WOBr2I2 (P1)

WOBr2I2 was modelled from WOBr2I2 (C2/m; itself a constructed crystal) by rearranging the Br and I atoms into a pattern of space group P1.

How was it computed?
Structure relaxed by r2SCAN+rVV10 in the program VASP. Also run on that structure: the hybrid HSE06 (VASP). Relaxed separately: rev-vdW-DF2 (VASP).

Computing times, on virtual CPUs of a shared Intel Xeon server
Method | k-points | One run
r2SCAN+rVV10 (VASP) | 5×5×5 | 3.9 min on 16 CPUs
rev-vdW-DF2 (VASP) | 5×5×5 | 3 min on 8 CPUs
r2SCAN-L (VASP) | 5×5×5 | 3.9 min on 8 CPUs
HSE06 (VASP) | 3×3×3 | 12 min on 16 CPUs
One run is the wall time to compute the 12-atom cell from scratch, at fixed geometry with those k-points, plus any analysis of its bands, orbitals and charges, which differs between methods.

Spin-orbit coupling is left out of the properties listed below, though the crystal holds I and W. The formation energy's elemental references include the Br2 molecule and the I2 molecule.

Where are the atoms?
The crystal is triclinic (P1). Its primitive cell in extended XYZ format, in Å:
12
Lattice="6.7748 -1.8894 -0.1324 0.1318 1.9138 6.7807 -0.003 -7.5646 -0.0253" pbc="T T T"
O 0.052 -1.891 0.011
O 0.048 -5.673 -0.003
Br 2.211 -7.578 1.193
Br 2.222 -3.78 1.186
Br 5.618 -1.896 2.067
Br 1.33 -1.865 4.581
I 4.557 0.011 5.441
I 4.591 -3.731 5.364
I 5.499 -5.682 2.196
I 1.385 -5.644 4.393
W 0.041 -7.564 0.003
W 0.053 -3.78 -0.004

What does the calculation predict?
Band gap (eV): r2SCAN+rVV10 gives 0.51, HSE06 gives 0.88, rev-vdW-DF2 gives 0.39
Formation energy (eV/atom): r2SCAN+rVV10 gives −1.054, rev-vdW-DF2 gives −1.039
Volume per atom (Å³): r2SCAN+rVV10 gives 28.94, rev-vdW-DF2 gives 28.72
Harmonic-mean electron mass (m_e): r2SCAN+rVV10 gives 0.494, rev-vdW-DF2 gives 0.409

In r2SCAN+rVV10 the valence edge is mainly I p and Br p; the conduction edge is mainly W d.

What is known of its stability?
In r2SCAN+rVV10 another ordering, of space group P-1, lies 6 meV/atom lower.